Relaxed structures: amorphous SiO2/HfO2 with an oxide layer of 75% W and 25% Ga

Each slab has the added oxide between SiO2 below and HfO2 above. Learned potentials melted, quenched and relaxed it. DFT then relaxed only its middle, for up to 12 steps.

A slab (Ga2Hf24O117Si24W6), relaxed in r2SCAN:
173
Lattice="10.5 0 0 0 10.5 0 0 0 30" pbc="T T F"
O 8.393 4.509 5.045
O 8.244 7.063 5.034
O 7.973 9.884 5.119
O 0.347 5.81 5.256
O 7.394 2.097 5.387
O 5.726 4.216 5.519
O 3.001 4.612 5.548
Si 9.213 5.822 5.571
O 9.852 1.128 5.723
Si 7.237 3.66 5.823
Si 8.248 0.815 5.895
Si 8.273 8.459 5.876
O 0.649 3.451 5.966
Si 1.443 4.853 6.059
O 4.195 2.248 6.156
Si 4.308 3.884 6.243
O 9.821 8.393 6.312
Si 0.405 1.994 6.603
O 1.873 1.411 6.854
O 1.326 9.439 7.123
Si 3.43 1.327 7.243
O 9.158 5.789 7.198
O 7.431 8.527 7.291
O 3.8 10.243 7.348
O 7.784 0.582 7.449
O 7.485 3.846 7.436
O 1.698 5.361 7.59
Si 0.031 8.687 7.715
O 4.382 4.26 7.847
O 3.086 7.684 7.91
O 10.147 2.132 7.998
Si 2.68 9.255 7.97
Si 8.338 4.94 8.294
Si 7.905 9.722 8.33
Si 1.965 6.646 8.529
O 0.535 7.417 8.586
O 3.798 1.893 8.715
O 9.495 9.501 8.659
Si 4.469 3.315 9.14
O 9.35 4.135 9.279
O 7.489 5.867 9.28
Si 9.52 2.53 9.45
O 5.979 2.994 9.458
O 2.483 9.681 9.537
O 7.184 9.522 9.751
O 2.425 6.258 10.017
O 8.115 2.022 10.099
O 3.959 4.133 10.43
O 1.444 3.882 10.504
O 10.433 1.914 10.644
Si 6.845 2.781 10.777
Si 2.623 4.921 10.886
Si 7.714 5.805 10.893
O 2.439 1.441 11.018
Si 2.619 10.338 11.011
Si 7.548 8.858 11.209
Si 1.27 2.487 11.29
O 7.103 7.283 11.298
O 7.15 4.313 11.391
O 9.261 5.928 11.391
O 9.114 9.169 11.599
O 4.141 10.213 11.574
O 6.059 1.745 11.769
O 1.347 9.729 11.858
Si 5.466 0.311 12.334
O 6.62 9.655 12.252
O 2.577 5.136 12.467
Si 10.466 9.192 12.518
O 1.283 2.779 12.904
Si 9.724 6.343 12.891
O 0.203 7.648 12.95
O 0.063 5.122 13.509
O 8.354 6.701 13.687
O 5.228 0.407 13.921
O 10.205 10.092 13.893
W 1.699 4.248 13.994
O 3.604 8.31 14.077
O 3.384 3.836 14.634
O 8.858 2.016 14.792
O 2.042 6.03 14.847
Ga 6.094 9.763 14.993
O 7.967 4.356 15.122
O 7.859 10.135 15.227
W 9.552 0.426 15.442
Hf 7.476 6.344 15.38
W 2.747 7.566 15.361
O 0.867 3.688 15.531
O 6.312 8.019 15.693
O 1.337 8.582 15.901
O 0.552 1.223 16.044
O 6.073 2.479 15.99
W 7.778 2.909 16.177
Hf 4.434 3.851 16.421
O 4.711 9.893 16.396
O 5.91 5.366 16.536
O 9.015 6.705 16.452
O 3.431 1.864 16.734
O 3.897 7.135 16.671
O 8.555 1.382 17.094
O 9.673 9.698 17.137
Hf 10.384 7.824 17.175
Hf 1.36 2.932 17.343
O 2.777 4.286 17.292
Ga 5.393 8.011 17.368
W 3.931 0.405 17.688
O 7.917 3.77 17.773
O 1.442 6.65 17.825
O 2.35 10.389 18.29
O 5.149 3.69 18.384
O 6.766 7.265 18.483
O 0.35 1.572 18.588
O 0.231 4.28 18.627
Hf 6.48 5.213 18.613
O 5.355 0.818 18.71
O 4.378 8.816 18.69
Hf 9.256 0.362 18.843
O 9.923 7.473 19.105
O 2.929 2.299 19.345
W 1.132 5.978 19.488
O 7.842 9.611 19.75
O 8.089 5.346 19.811
O 8.216 1.837 19.86
O 2.437 4.883 19.91
Hf 1.611 1.038 20.117
Hf 9.356 3.676 20.126
Hf 4.144 3.82 20.141
Hf 8.158 7.502 20.095
O 5.181 5.595 20.154
Hf 6.484 0.681 20.376
O 10.446 10.234 20.444
Hf 3.707 8.509 20.526
O 1.908 7.258 20.59
O 5.471 2.43 20.813
O 10.401 5.549 20.848
O 2.6 9.957 20.885
O 0.476 2.533 20.95
O 5.452 9.545 21.121
O 7.204 7.027 21.811
O 9.537 7.911 21.958
O 9.024 3.759 22.173
O 3.947 4.285 22.376
O 3.965 0.906 22.536
O 6.578 0.904 22.485
O 9.285 1.008 22.514
O 6.475 4.351 22.495
O 4.015 7.755 22.5
Hf 10.372 9.815 22.45
O 1.193 4.378 22.719
Hf 0.524 6.374 22.702
Hf 5.455 2.632 22.872
Hf 5.561 6.165 22.902
O 1.265 0.719 23.044
Hf 0.123 2.576 22.979
O 1.287 8.323 23.249
Hf 5.362 9.845 23.215
Hf 8.136 7.587 23.573
O 6.16 8.113 23.704
Hf 8.047 4.279 23.897
O 9.44 6.011 23.909
Hf 2.741 4.381 24.021
O 8.875 9.486 24.012
Hf 7.915 0.965 24.05
Hf 2.84 1.101 24.183
Hf 2.981 7.728 24.159
O 4.088 2.702 24.412
O 6.809 2.717 24.38
O 4.166 5.993 24.421
O 7.01 5.953 24.399
O 9.284 2.635 24.532
O 1.712 6.136 24.463
O 1.61 2.711 24.584
O 3.542 9.682 24.607
O 6.299 0.022 24.79

A slab (Ga2Hf24O117Si24W6), relaxed in r2SCAN:
173
Lattice="10.5 0 0 0 10.5 0 0 0 30" pbc="T T F"
O 4.413 2.258 5.11
O 3.94 5.146 5.16
O 2.058 3.404 5.299
O 4.41 7.723 5.415
O 5.436 10.142 5.502
O 2.868 0.084 5.571
Si 3.628 3.621 5.644
O 1.858 6.798 5.569
O 9.622 7.086 5.618
O 0.536 1.276 5.808
O 7.02 7.79 5.776
Si 4.308 0.776 5.859
Si 3.434 6.524 5.896
O 0.703 9.109 5.989
O 10.113 3.799 6.14
Si 5.616 8.594 6.065
Si 0.883 2.815 6.228
O 7.891 5.193 6.249
Si 0.564 7.515 6.246
Si 1.424 10.497 6.307
Si 8.194 6.815 6.37
Si 8.693 3.921 6.913
O 8.135 2.381 6.961
O 3.928 3.719 7.233
O 4.317 1.161 7.451
O 3.536 6.479 7.506
O 1.507 2.741 7.744
O 5.439 8.671 7.682
O 0.491 7.145 7.843
O 1.609 0.13 7.929
O 6.822 0.281 7.979
O 8.406 7.182 7.95
Si 7.302 1.797 8.245
Si 4.563 2.6 8.188
O 6.127 2.892 8.285
O 8.848 4.271 8.474
Si 1.221 1.483 8.732
Si 6.03 9.64 8.833
Si 9.74 7.282 8.889
O 10.139 1.542 8.952
Si 3.659 6.534 9.086
O 5.238 6.544 9.559
O 9.843 8.735 9.601
O 4.097 2.66 9.707
O 2.777 7.753 9.749
O 7.824 1.72 9.789
O 3.035 5.207 9.794
O 7.075 8.928 9.84
O 4.819 10.151 9.803
Si 8.839 4.684 10.024
O 9.694 6.096 10.03
O 1.873 1.575 10.214
Si 9.339 1.796 10.337
O 7.317 5.001 10.525
O 9.52 3.385 10.802
Si 3.176 2.222 10.936
Si 6.043 5.955 10.865
Si 9.974 9.337 11.108
O 9.846 0.486 11.217
Si 2.375 7.967 11.324
Si 3.279 5.091 11.396
Si 7.102 8.704 11.45
Si 4.569 10.124 11.419
O 0.915 8.684 11.6
O 4.884 5.178 11.718
O 3.94 1.083 11.816
O 2.819 3.57 11.81
O 6.59 7.198 11.75
O 8.649 8.84 11.942
O 3.521 8.974 11.883
O 2.54 6.451 12.023
O 6.023 9.766 12.091
O 7.782 2.262 12.74
O 6.575 4.26 14.072
O 7.772 0.293 14.329
W 7.053 2.521 14.256
O 0.95 5.055 14.302
O 2.244 10.12 14.314
O 5.428 1.723 14.552
O 3.789 4.861 14.865
O 9.901 8.952 14.943
O 6.5 6.839 15.043
O 10.34 1.037 15.097
Ga 5.572 5.042 15.384
W 2.174 5.527 15.382
W 1.534 0.606 15.499
W 8.849 10.168 15.533
O 2.283 7.325 15.62
O 2.627 2.008 15.756
O 8.172 2.656 15.756
Hf 4.604 1.916 16.444
O 4.674 8.559 16.366
O 7.596 8.956 16.365
O 5.792 3.459 16.596
W 6.229 7.736 16.552
O 1.747 4.957 17.03
O 5.416 5.989 16.982
O 5.566 0.412 17.094
O 1.674 10.173 17.093
O 9.088 0.452 17.276
Hf 2.786 8.371 17.293
Ga 7.571 3.213 17.43
O 6.627 7.506 18.443
O 1.254 7.667 18.375
O 3.973 1.83 18.566
O 9.092 2.946 18.628
O 7.12 1.79 18.722
O 7.099 4.547 18.668
O 3.701 7.085 18.68
O 3.821 4.509 18.797
O 3.546 9.694 18.793
Hf 2.075 5.587 19.01
Hf 5.521 0.433 19.114
W 9.075 0.906 19.067
Hf 5.459 5.626 19.054
O 0.385 1.696 19.151
Hf 1.776 0.253 19.406
O 7.67 10.021 19.445
O 0.119 5.522 19.461
O 10.26 9.883 19.503
Hf 10.387 3.656 20.211
Hf 0.317 7.87 20.214
Hf 3.775 3.015 20.279
O 1.94 3.979 20.31
Hf 7.135 8.276 20.322
Hf 7.234 3.234 20.385
Hf 3.706 8.291 20.399
O 5.403 9.425 20.501
O 5.483 4.227 20.63
O 5.48 6.908 20.731
O 8.916 7.416 20.67
O 1.889 9.243 20.693
O 2.405 1.43 20.794
O 8.8 1.576 20.801
O 5.485 1.67 20.759
O 2.088 6.777 20.781
O 8.758 4.306 21.014
O 0.216 2.795 22.445
O 3.717 2.793 22.443
O 7.218 2.793 22.443
O 3.716 8.044 22.448
O 0.216 8.046 22.453
O 7.221 8.042 22.451
O 0.219 0.268 22.642
O 3.719 0.267 22.64
O 7.223 0.266 22.643
O 0.219 5.52 22.645
O 3.717 5.519 22.644
O 7.22 5.517 22.643
Hf 1.969 1.382 22.928
Hf 5.471 1.38 22.927
Hf 8.97 1.382 22.93
Hf 1.968 6.634 22.936
Hf 5.47 6.631 22.934
Hf 8.969 6.633 22.937
Hf 0.218 4.046 24.031
Hf 3.718 4.043 24.029
Hf 7.219 4.043 24.029
Hf 0.219 9.298 24.035
Hf 3.719 9.296 24.032
Hf 7.221 9.296 24.034
O 8.966 2.75 24.402
O 1.971 2.751 24.399
O 5.469 2.751 24.397
O 1.974 8.002 24.408
O 5.466 8.003 24.402
O 8.967 8.001 24.411
O 1.967 5.192 24.459
O 5.469 5.192 24.457
O 8.969 5.191 24.459
O 1.968 10.444 24.455
O 5.471 10.444 24.454
O 8.971 10.443 24.458

A slab (Ga2Hf24O117Si24W6), relaxed in r2SCAN:
173
Lattice="10.5 0 0 0 10.5 0 0 0 30" pbc="T T F"
O 0.461 9.756 5.005
O 0.655 1.933 5.11
O 9.621 7.134 5.2
O 3.019 0.403 5.438
O 9.746 4.379 5.504
Si 1.363 0.512 5.614
Si 9.87 8.713 5.698
O 8.379 9.39 5.688
Si 10.28 2.947 6.095
Si 9.252 5.818 6.148
O 5.738 10.232 6.117
Si 4.124 10.233 6.495
O 8.962 2.128 6.633
O 7.651 5.815 6.553
O 4.944 6.432 6.631
O 3.642 8.702 6.556
Si 7.14 9.61 6.745
O 2.16 6.698 7.094
O 1.25 0.537 7.23
O 0.056 8.493 7.151
Si 6.43 6.566 7.346
Si 3.674 7.267 7.266
O 0.745 3.134 7.41
O 6.796 8.162 7.409
O 10.139 5.967 7.504
Si 0.728 7.141 7.747
O 7.773 0.113 7.859
O 4.055 0.388 7.988
Si 8.644 1.46 8.085
Si 0.999 1.764 8.267
O 10.066 1.283 8.878
O 6.143 5.999 8.867
O 3.961 7.389 8.861
O 7.849 2.393 9.153
O 2.24 1.863 9.26
O 0.933 7.262 9.332
Si 3.323 0.646 9.418
Si 5.117 6.814 9.813
O 2.537 9.791 9.85
O 7.891 4.578 10.51
Si 8.197 2.984 10.615
O 5.87 8.018 10.622
O 4.239 1.119 10.681
O 9.231 6.912 10.769
Si 0.31 7.264 10.816
O 4.455 5.913 10.983
O 9.734 2.911 11.225
O 0.607 8.757 11.414
Si 2.139 9.294 11.352
Si 8.411 5.728 11.519
O 1.023 6.116 11.698
O 3.01 7.984 11.725
O 7.298 2.253 11.765
Si 6.356 7.76 12.152
O 2.505 0.04 12.32
Si 3.875 0.923 12.27
O 7.165 6.399 12.254
Si 3.805 6.697 12.254
Si 9.934 3.554 12.728
O 9.261 5.038 12.689
O 7.126 9.026 12.726
O 5.047 0.054 12.944
O 3.778 2.317 13.127
O 0.972 3.868 13.115
Si 1.431 5.436 13.12
O 3.065 5.579 13.131
O 5.026 7.431 13.113
Si 7.482 2.252 13.395
O 9.004 2.702 13.748
Si 6.347 10.038 13.738
O 7.368 0.752 14.025
O 6.26 3.159 13.958
O 0.925 6.228 14.412
O 1.245 1.153 14.647
W 4.527 2.878 14.776
O 2.795 8.032 15.039
O 6.015 9.227 15.09
O 5.235 5.642 15.199
O 4.613 1.335 15.509
Hf 4.805 7.673 15.517
O 3.241 3.683 15.709
O 8.084 5.08 15.812
W 1.485 7.126 16.024
W 0.643 0.987 16.247
O 9.735 10.219 16.216
O 10.207 7.207 16.393
O 5.707 3.405 16.463
W 6.538 5.134 16.503
O 10.433 2.496 16.647
Ga 7.947 10.338 16.668
O 7.057 1.339 16.774
O 2.494 5.91 16.767
O 6.15 6.988 16.96
O 2.079 0.62 17.335
O 4.191 8.247 17.34
O 1.503 8.486 17.411
Ga 3.001 4.189 17.629
W 5.518 1.751 17.784
O 7.955 8.961 17.758
O 4.818 0.14 17.974
Hf 9.858 8.474 18.045
O 3.984 2.685 18.164
O 1.327 4.087 18.277
O 6.637 5.078 18.354
Hf 3.017 9.645 18.384
O 9.145 4.128 18.678
Hf 5.051 6.937 18.761
O 3.862 5.301 18.984
O 10.402 10.003 19.162
O 6.338 1.904 19.334
O 9.645 7.072 19.409
W 0.15 3.673 19.59
O 3.442 7.911 19.637
Hf 8.111 5.419 19.939
O 6.704 7.153 19.873
O 10.26 1.997 20.012
O 3.099 10.477 20.198
O 1.958 3.457 20.709
O 10.149 4.947 20.8
Hf 10.175 0.117 21.039
O 7.337 4.019 20.981
Hf 3.346 4.996 21.001
O 4.516 3.444 21.221
Hf 3.137 1.801 21.267
Hf 10.362 7.267 21.338
Hf 6.627 2.254 21.394
O 1.089 8.871 21.358
O 8.857 9.001 21.351
Hf 7.008 8.221 21.547
Hf 3.261 8.478 21.527
O 5.179 8.979 21.555
O 8.274 1.073 21.732
O 1.696 6.323 21.736
O 4.572 6.369 21.751
O 8.354 6.503 21.799
O 1.375 0.965 21.894
O 4.967 1.096 21.885
O 3.16 2.295 23.461
O 6.662 2.296 23.462
O 10.163 2.293 23.464
O 3.164 7.545 23.459
O 6.666 7.546 23.458
O 10.166 7.546 23.458
O 3.164 5.018 23.657
O 6.661 5.018 23.656
O 10.16 5.018 23.658
O 3.163 10.268 23.654
O 6.665 10.27 23.656
O 10.163 10.266 23.658
Hf 1.412 0.882 23.946
Hf 4.914 0.882 23.943
Hf 8.415 0.883 23.947
Hf 1.412 6.131 23.942
Hf 4.913 6.133 23.943
Hf 8.411 6.132 23.944
Hf 3.162 3.545 25.046
Hf 6.66 3.545 25.046
Hf 10.162 3.546 25.048
Hf 3.163 8.796 25.044
Hf 6.664 8.796 25.044
Hf 10.163 8.793 25.045
O 1.413 2.25 25.419
O 4.912 2.249 25.416
O 8.414 2.251 25.419
O 1.412 7.5 25.413
O 4.915 7.501 25.414
O 8.413 7.5 25.415
O 1.412 4.691 25.469
O 4.912 4.691 25.471
O 8.409 4.691 25.472
O 1.413 9.941 25.471
O 4.912 9.942 25.468
O 8.412 9.942 25.473

A slab (Ga2Hf24O117Si24W6), relaxed in r2SCAN:
173
Lattice="10.5 0 0 0 10.5 0 0 0 30" pbc="T T F"
O 3.448 8.718 5.082
O 0.634 7.739 5.237
O 6.03 9.548 5.212
O 8.596 8.468 5.57
O 4.009 0.845 5.678
O 7.993 0.663 5.843
Si 2.166 7.961 5.808
Si 4.506 9.771 5.793
O 9.42 3.087 5.962
O 2.666 6.396 6.034
Si 7.485 9.611 5.984
O 3.148 3.468 6.146
O 9.349 5.873 6.053
Si 9.773 7.464 6.126
O 10.472 0.589 6.228
Si 9.185 1.55 6.521
Si 3.411 1.947 6.741
Si 2.521 4.906 6.742
Si 9.834 4.478 6.767
O 0.948 4.583 6.916
O 1.863 9.152 6.922
Si 1.078 0.036 7.283
O 2.069 1.305 7.399
O 4.611 9.432 7.391
O 7.209 9.273 7.547
O 10.144 7.732 7.703
O 4.399 2.02 8.038
O 8.902 1.745 8.121
O 3.348 5.159 8.099
O 9.188 4.302 8.255
Si 5.838 8.989 8.345
O 0.243 10.16 8.623
O 5.655 7.423 8.734
Si 10.485 8.606 9.006
Si 9.131 2.982 9.22
Si 4.261 2.022 9.655
Si 3.318 4.956 9.699
O 5.685 9.802 9.684
O 1.128 7.845 9.856
O 9.203 8.666 9.97
O 3.632 3.432 10.1
O 5.768 1.737 10.219
O 10.467 2.888 10.166
O 1.864 5.378 10.24
O 7.148 6.05 10.212
Si 5.706 6.81 10.236
O 7.93 3.146 10.31
O 3.302 0.944 10.426
O 4.472 5.808 10.406
O 9.827 6.048 10.646
Si 6.239 0.289 10.779
Si 0.894 6.532 10.807
O 7.79 10.409 11.082
Si 8.349 6.093 11.265
Si 8.745 9.146 11.408
O 5.61 7.858 11.457
Si 0.224 2.854 11.812
Si 2.802 1.054 11.986
Si 7.915 3.261 11.957
O 8.166 7.629 12.003
O 1.356 1.743 12.056
O 5.615 0.107 12.262
O 8.076 4.87 12.298
O 1.151 6.92 12.347
O 9.254 2.475 12.443
O 0.687 4.215 12.525
O 6.581 2.629 12.634
O 9.72 9.547 12.614
O 2.585 10.046 12.562
O 3.938 1.895 12.851
Ga 6.504 8.141 12.981
Si 5.495 1.501 13.151
Ga 1.028 5.601 13.572
Si 2.498 9.393 14.03
O 3.308 7.945 14.055
O 7.492 9.25 14.073
O 5.792 6.971 14.185
W 9.592 8.916 14.441
O 9.531 7.209 14.515
O 5.901 1.055 14.627
O 0.934 9.205 14.55
O 1.413 2.535 15.101
O 3.261 10.325 15.084
O 1.676 5.889 15.173
O 8.517 3.999 15.327
W 4.51 7.372 15.411
Hf 6.893 10.417 15.857
O 8.947 9.588 15.972
O 5.446 8.765 16.153
O 4.523 5.848 16.268
O 7.983 1.47 16.417
W 7.908 3.269 16.745
O 3.027 8.012 16.681
W 1.719 2.674 16.77
O 6.196 3.774 16.849
O 3.356 3.401 16.908
Hf 3.586 9.973 17.015
Hf 1.729 6.302 17.078
O 5.383 0.614 17.253
O 0.953 4.402 17.331
O 2.136 0.828 17.387
O 0.259 7.716 17.531
O 0.011 2.128 17.633
O 8.797 4.066 18.119
Hf 4.769 4.49 18.193
O 3.193 5.817 18.405
O 7.045 2.057 18.907
O 6.257 5.637 18.885
O 4.272 9.805 18.946
O 6.883 9.862 18.857
O 4.606 2.426 19.001
O 1.644 9.326 18.99
Hf 0.66 0.809 19.076
O 1.837 2.624 19.132
W 5.623 0.823 19.221
Hf 0.103 3.913 19.23
O 0.846 6.117 19.253
W 0.196 7.998 19.329
O 9.771 9.744 19.635
O 8.967 7.456 19.787
O 9.851 2.08 20.081
O 4 4.414 20.323
Hf 7.486 5.889 20.366
Hf 2.691 5.951 20.436
Hf 7.868 9.312 20.443
O 9.083 4.544 20.493
Hf 3.149 2.594 20.596
Hf 8.01 2.708 20.557
Hf 3.069 9.471 20.558
O 3.707 7.641 20.667
O 4.376 0.776 20.776
O 1.697 0.71 20.889
O 6.923 0.705 20.953
O 1.472 4.222 20.997
O 6.76 7.747 21.006
O 1.145 7.844 20.959
O 6.65 4.152 21.061
O 2.638 2.497 22.641
O 7.888 2.487 22.642
O 2.64 5.986 22.636
O 7.889 5.989 22.639
O 2.64 9.489 22.64
O 7.89 9.483 22.642
O 0.11 2.492 22.833
O 5.362 2.487 22.835
O 0.114 5.989 22.829
O 5.364 5.987 22.832
O 0.116 9.492 22.835
O 5.364 9.486 22.832
Hf 1.228 0.742 23.125
Hf 6.479 0.736 23.126
Hf 1.231 4.24 23.123
Hf 6.479 4.238 23.125
Hf 1.231 7.738 23.12
Hf 6.482 7.736 23.125
Hf 3.894 2.488 24.224
Hf 9.144 2.489 24.225
Hf 3.895 5.986 24.221
Hf 9.147 5.987 24.223
Hf 3.895 9.485 24.223
Hf 9.146 9.487 24.224
O 2.602 0.744 24.595
O 5.042 0.735 24.648
O 7.851 0.737 24.595
O 2.603 4.244 24.598
O 5.044 4.237 24.649
O 7.854 4.241 24.595
O 10.295 4.239 24.648
O 2.603 7.737 24.592
O 5.044 7.736 24.649
O 7.854 7.738 24.599
O 10.296 7.737 24.645
O 10.292 0.74 24.651

A slab (Ga2Hf24O117Si24W6), relaxed in r2SCAN:
173
Lattice="10.5 0 0 0 10.5 0 0 0 30" pbc="T T F"
O 6.463 9.793 5.206
O 0.962 0.732 5.259
O 8.982 10.395 5.266
O 8.366 7.775 5.443
O 3.79 0.089 5.487
O 9.45 2.54 5.507
O 7.145 3.904 5.586
O 9.337 5.275 5.816
Si 7.912 9.303 5.785
Si 9.97 1.032 5.867
O 4.889 5.607 5.89
O 4.597 8.189 5.934
Si 5.062 9.721 6.044
Si 2.286 0.317 6.123
O 4.737 3.018 6.13
Si 8.681 3.822 6.154
Si 5.747 4.28 6.321
Si 9.066 6.73 6.498
Si 4.341 6.861 6.795
O 0.046 7.358 6.828
O 1.889 9.407 6.835
O 2.49 1.681 6.997
O 2.732 6.909 7.14
Si 3.699 2.698 7.319
Si 1.471 7.931 7.392
O 7.829 9.237 7.418
O 9.979 0.842 7.483
O 5.452 10.163 7.583
O 8.748 3.639 7.774
O 8.011 6.479 7.758
O 3.157 4.156 7.86
O 6.177 4.528 7.872
O 5.326 6.929 8.104
O 4.516 2.015 8.538
O 0.675 4.201 8.498
Si 6.609 5.971 8.479
Si 6.807 9.943 8.473
O 7.624 0.788 8.898
Si 9.266 0.777 8.94
Si 9.74 3.653 9.041
O 1.194 8.165 8.973
Si 2.165 4.279 9.12
O 9.702 9.87 9.616
O 9.748 2.152 9.676
O 6.689 8.993 9.777
O 2.52 2.972 10.032
O 2.452 5.631 9.976
Si 4.048 2.345 10.075
O 9.262 4.741 10.131
O 6.713 6.302 10.056
Si 0.155 8.659 10.107
O 9.868 7.319 10.646
O 4.996 3.555 10.661
Si 6.265 7.75 10.716
O 4.046 1.089 11.07
Si 9.793 5.795 11.237
O 4.742 7.932 11.162
O 0.984 9.314 11.324
Si 2.264 5.801 11.593
O 0.728 5.318 11.839
Si 4.835 4.155 12.153
O 2.362 7.281 12.229
O 7.021 7.616 12.194
O 3.423 4.939 12.313
O 8.737 5.687 12.453
O 6.08 5.1 12.584
Si 1.727 8.728 12.614
Ga 4.112 0.895 12.848
Si 7.266 6.151 12.858
Ga 4.583 8.491 12.873
O 3.041 9.659 12.937
O 9.308 10.304 13.021
O 4.821 2.89 13.182
O 5.56 10.143 13.277
O 0.697 8.569 13.857
O 9.081 2.866 14.034
O 4.691 7.481 14.329
O 7.326 6.279 14.507
W 9.946 9.905 14.535
O 0.971 0.491 14.769
O 4.21 1.083 14.804
Si 5.614 0.123 14.866
O 6.593 1.414 15.046
Hf 5.145 3.011 15.278
O 3.235 3.956 15.294
O 8.805 8.454 15.287
O 8.862 0.517 15.549
W 8.367 2.385 15.491
O 7.01 3.696 15.68
O 5.798 9.456 15.911
O 2.571 6.813 16.005
W 8.021 7.02 16
O 3.173 9.52 16.052
Hf 4.483 7.891 16.214
W 1.798 0.105 16.479
W 2.777 5.14 16.559
O 4.735 5.71 16.641
O 9.245 5.946 16.608
O 9.591 2.709 16.743
O 0.348 9.507 16.738
O 1.682 1.783 17.085
O 1.079 4.864 17.101
O 4.908 2.578 17.193
O 6.659 7.199 17.15
O 7.163 1.284 18.142
O 3.373 4.622 18.332
O 2.106 10.111 18.334
O 4.143 7.607 18.396
O 9.22 7.773 18.471
O 9.018 4.201 18.583
Hf 10.283 5.885 18.59
Hf 0.002 2.617 18.668
Hf 5.158 5.841 18.667
O 4.595 0.59 18.811
O 9.86 0.643 18.769
W 5.658 2.029 18.786
O 6.039 3.99 18.946
Hf 0.265 9.226 18.94
O 1.252 7.291 18.998
O 0.897 4.453 19.581
O 1.716 2.122 19.77
O 7.016 9.493 19.847
O 6.792 6.164 19.867
Hf 2.95 0.481 20.044
Hf 8.177 0.612 19.99
Hf 2.703 3.922 20.116
Hf 7.801 4.178 20.109
Hf 2.953 7.822 20.055
Hf 7.967 7.815 20.084
O 6.826 2.215 20.384
O 4.17 2.443 20.431
O 9.364 2.506 20.461
O 3.907 5.877 20.456
O 9.314 5.956 20.483
O 1.594 9.399 20.502
O 4.136 9.348 20.604
O 9.442 9.355 20.56
O 2.965 0.651 22.178
O 8.218 0.657 22.164
O 2.965 4.141 22.185
O 8.218 4.153 22.164
O 2.968 7.639 22.178
O 8.22 7.651 22.162
O 0.242 0.653 22.374
O 5.488 0.653 22.362
O 0.243 4.151 22.377
O 5.49 4.151 22.367
O 5.492 7.649 22.358
O 0.246 7.654 22.369
Hf 4.37 2.401 22.664
Hf 9.627 2.403 22.656
Hf 4.373 5.899 22.663
Hf 9.629 5.903 22.652
Hf 4.375 9.399 22.655
Hf 9.63 9.403 22.653
Hf 6.959 0.654 23.747
Hf 6.962 4.154 23.749
Hf 6.961 7.652 23.744
Hf 1.71 0.649 23.765
Hf 1.708 4.148 23.769
Hf 1.71 7.648 23.763
O 3.001 2.393 24.142
O 8.249 2.407 24.121
O 3.001 5.898 24.137
O 8.25 5.907 24.116
O 3.002 9.394 24.126
O 8.249 9.404 24.114
O 0.558 2.4 24.193
O 5.81 2.403 24.183
O 0.558 5.903 24.189
O 5.81 5.906 24.183
O 0.559 9.401 24.19
O 5.81 9.403 24.177
